Relaxed point defects in Se3Sr4As2Cd2 (P63/mmc)

Each is one defect in a periodic cell, named by the atoms that it adds and removes. Nearby atoms may have rearranged, and its site needn't be the most stable one. Unless it was free, the lattice is the bulk crystal's, which may come from another functional.

One Se vacancy (As16Cd16Se23Sr32), relaxed in r2SCAN+rVV10:
87
Lattice="-8.8364 0 0 4.4182 -7.6526 0 0 0 36.794" pbc="T T T"
Cd -2.207 -6.378 0.96
Cd 2.207 -6.378 0.96
Cd 0 -2.551 0.952
Cd -4.418 -2.549 0.96
As -4.418 -5.102 1.85
As 0 -5.1 1.849
As -6.629 -1.276 1.849
As -2.208 -1.276 1.849
Sr -2.209 -3.826 3.714
Sr 2.209 -3.826 3.714
Sr -4.418 0 3.713
Sr 0 0 3.714
Se -2.209 -6.377 5.515
Se 2.209 -6.377 5.515
Se -4.418 -2.551 5.515
Se 0 -2.551 5.516
Sr -4.418 -5.102 7.314
Sr 0 -5.102 7.314
Sr -6.627 -1.275 7.314
Sr -2.209 -1.275 7.314
Se -2.209 -3.826 9.196
Se 2.209 -3.826 9.196
Se -4.418 0 9.196
Se 0 0 9.196
Sr -4.418 -5.102 11.074
Sr 0 -5.102 11.074
Sr -6.627 -1.275 11.074
Sr -2.209 -1.275 11.074
Se -2.209 -6.377 12.877
Se 2.209 -6.377 12.877
Se -4.418 -2.551 12.877
Se 0 -2.551 12.876
Sr -2.209 -3.826 14.674
Sr 2.209 -3.826 14.674
Sr -4.418 0 14.674
Sr 0 0 14.674
As -4.418 -5.102 16.541
As 0 -5.102 16.541
As -6.627 -1.275 16.541
As -2.209 -1.275 16.541
Cd -2.209 -6.377 17.429
Cd 2.209 -6.377 17.429
Cd -4.418 -2.551 17.429
Cd 0 -2.551 17.429
Cd -4.418 -5.102 19.372
Cd 0 -5.102 19.373
Cd -6.627 -1.276 19.373
Cd -2.209 -1.276 19.373
As -2.209 -6.377 20.261
As 2.209 -6.377 20.261
As -4.418 -2.551 20.261
As 0 -2.551 20.262
Sr 4.418 -7.652 22.126
Sr -2.21 -3.827 22.126
Sr 2.21 -3.827 22.126
Sr -4.418 0 22.125
Se -4.418 -5.102 23.928
Se 0 -5.103 23.926
Se -6.627 -1.275 23.926
Se -2.21 -1.275 23.926
Sr -2.207 -6.378 25.727
Sr 2.207 -6.378 25.727
Sr 0 -2.551 25.723
Sr -4.418 -2.549 25.727
Se -4.418 -7.648 27.604
Se -6.623 -3.829 27.604
Se -2.213 -3.829 27.604
Se -4.418 0 27.623
Sr -2.22 -6.371 29.49
Sr 2.22 -6.371 29.49
Sr -4.418 -2.564 29.49
Sr 0 -2.551 29.481
Se 0 -5.101 31.271
Se -6.628 -1.276 31.271
Se -2.209 -1.276 31.271
Sr -4.418 -7.641 33.064
Sr -6.617 -3.832 33.064
Sr -2.219 -3.832 33.064
Sr -4.418 0 33.07
As -2.21 -6.376 34.923
As 2.21 -6.376 34.923
As -4.418 -2.552 34.923
As 0 -2.551 34.908
Cd -4.418 -5.102 35.815
Cd 0 -5.098 35.81
Cd -6.631 -1.277 35.81
Cd -2.206 -1.277 35.81
